Relaxed structures: Y(0001) on CaF2(110) (fluorite structure)

The metal film is strained to fit the substrate, and the learned potential PET-MAD placed it. DFT then relaxed the substrate's upper half and the film's two nearest planes, with the rest of the film rigid.

The strained film alone (44 Y atoms), relaxed in r2SCAN+rVV10:
44
Lattice="7.6596 5.4162 0 -7.6596 10.8323 0 0 0 30.3886" pbc="T T F"
Y 2.069 2.527 16.134
Y -1.406 2.985 16.12
Y -0.707 9.461 16.117
Y 1.398 12.389 16.144
Y -2.107 12.87 16.124
Y 4.154 5.473 16.175
Y 0.692 5.99 16.178
Y -2.816 6.477 16.158
Y 2.769 8.984 16.18
Y -4.207 9.948 16.183
Y -0.049 15.816 16.151
Y 4.319 7.548 18.947
Y 0.137 1.617 18.965
Y 5.694 4.1 18.989
Y 2.215 4.6 18.989
Y -1.257 5.081 18.959
Y 0.823 8.038 18.97
Y -2.649 8.533 18.96
Y -6.144 9.035 18.98
Y 2.919 11.021 19.005
Y -0.58 11.486 18.964
Y -4.044 11.984 18.982
Y 2.042 2.525 21.872
Y -1.44 3.017 21.872
Y 4.131 5.479 21.872
Y 0.649 5.971 21.872
Y -2.832 6.464 21.872
Y 2.738 8.926 21.872
Y -0.743 9.418 21.872
Y -4.225 9.91 21.872
Y 1.346 12.372 21.872
Y -2.136 12.865 21.872
Y -0.047 15.819 21.872
Y 0.185 1.704 24.715
Y 5.756 4.166 24.715
Y 2.274 4.658 24.715
Y -1.208 5.151 24.715
Y 4.363 7.613 24.715
Y 0.881 8.105 24.715
Y -2.6 8.597 24.715
Y -6.082 9.09 24.715
Y 2.97 11.059 24.715
Y -0.511 11.552 24.715
Y -3.993 12.044 24.715

The substrate's slab alone (30 Ca and 60 F atoms), relaxed in r2SCAN+rVV10:
90
Lattice="7.6596 5.4162 0 -7.6596 10.8323 0 0 0 30.3886" pbc="T T F"
F -1.915 4.127 5.501
F 1.915 4.127 5.501
F 5.745 4.127 5.501
F -1.915 6.711 5.5
F 1.915 6.711 5.5
F 5.745 6.711 5.5
F -5.745 9.543 5.501
F -1.915 9.543 5.501
F 1.915 9.543 5.501
F -5.745 12.127 5.5
F -1.915 12.127 5.5
F 1.915 12.127 5.5
Ca 0 0.002 5.657
Ca -3.83 5.419 5.657
Ca 0 5.419 5.657
Ca 3.83 5.419 5.657
Ca -3.83 10.835 5.657
Ca 0 10.835 5.657
F 0 1.362 7.443
Ca -1.915 2.71 7.361
Ca 1.915 2.71 7.361
F 0 4.058 7.443
F 3.83 4.058 7.443
F -3.83 6.778 7.443
F 0 6.778 7.443
F 3.83 6.778 7.443
Ca -5.745 8.126 7.361
Ca -1.915 8.126 7.361
Ca 1.915 8.126 7.361
F -3.83 9.474 7.443
F 0 9.475 7.443
F 3.83 9.475 7.443
F -3.83 12.195 7.443
F 0 12.195 7.443
Ca -1.915 13.542 7.361
F 0 14.891 7.443
Ca 0 0 9.341
F 1.915 1.354 9.341
F -1.915 4.062 9.341
F 1.915 4.062 9.341
F 5.745 4.062 9.341
Ca -3.83 5.416 9.341
Ca 0 5.416 9.341
Ca 3.83 5.416 9.341
F -1.915 6.77 9.341
F 1.915 6.77 9.341
F 5.745 6.77 9.341
F -5.745 9.478 9.341
F -1.915 9.478 9.341
F 1.915 9.478 9.341
Ca -3.83 10.832 9.341
Ca 0 10.832 9.341
F -1.915 12.186 9.341
F 1.915 12.186 9.341
F 0 1.36 11.239
F 0 4.056 11.239
F 3.83 4.056 11.239
F -3.83 6.776 11.239
F 0 6.776 11.239
F 3.83 6.776 11.239
F -3.83 9.473 11.239
F 0 9.473 11.239
F 3.83 9.473 11.239
F -3.83 12.192 11.239
F 0 12.192 11.239
F 0 14.889 11.239
Ca -1.915 2.708 11.322
Ca 1.915 2.708 11.322
Ca -5.745 8.125 11.322
Ca -1.915 8.125 11.322
Ca 1.915 8.125 11.322
Ca -1.915 13.541 11.322
Ca 0 0.001 13.025
Ca -3.83 5.417 13.025
Ca 0 5.417 13.025
Ca 3.829 5.417 13.025
Ca -3.83 10.833 13.025
Ca 0 10.833 13.025
F -1.915 4.126 13.18
F 1.915 4.126 13.18
F 5.744 4.126 13.18
F -1.915 6.71 13.18
F 1.915 6.71 13.18
F 5.745 6.71 13.18
F -5.745 9.542 13.18
F -1.915 9.542 13.18
F 1.915 9.542 13.18
F -5.745 12.126 13.18
F -1.915 12.126 13.18
F 1.915 12.126 13.18

The strained film alone (44 Y atoms), relaxed in r2SCAN+rVV10:
44
Lattice="7.6596 5.4162 0 -7.6596 10.8323 0 0 0 30.3886" pbc="T T F"
Y 2.365 2.106 15.454
Y -1.117 2.598 15.454
Y 4.453 5.06 15.454
Y 0.972 5.553 15.454
Y -2.51 6.045 15.454
Y 3.061 8.507 15.454
Y -0.421 8.999 15.454
Y -3.902 9.492 15.454
Y 1.668 11.953 15.454
Y -1.813 12.446 15.454
Y 0.276 15.4 15.454
Y 0.441 1.236 18.228
Y 2.53 4.19 18.228
Y -0.952 4.682 18.228
Y 4.618 7.144 18.228
Y 1.137 7.636 18.228
Y -2.345 8.129 18.228
Y -5.826 8.621 18.228
Y 3.226 10.591 18.228
Y -0.256 11.083 18.228
Y -3.737 11.576 18.228
Y -1.648 14.53 18.228
Y 2.348 2.105 21.143
Y -1.133 2.597 21.143
Y 4.437 5.059 21.143
Y 0.956 5.552 21.143
Y -2.526 6.044 21.143
Y 3.045 8.506 21.143
Y -0.437 8.998 21.143
Y -3.919 9.491 21.143
Y 1.652 11.953 21.143
Y -1.83 12.445 21.143
Y 0.259 15.399 21.143
Y 0.491 1.284 23.985
Y 2.58 4.239 23.985
Y -0.901 4.731 23.985
Y 4.669 7.193 23.985
Y 1.188 7.685 23.985
Y -2.294 8.178 23.985
Y -5.776 8.67 23.985
Y 3.277 10.64 23.985
Y -0.205 11.132 23.985
Y -3.687 11.624 23.985
Y -1.598 14.579 23.985
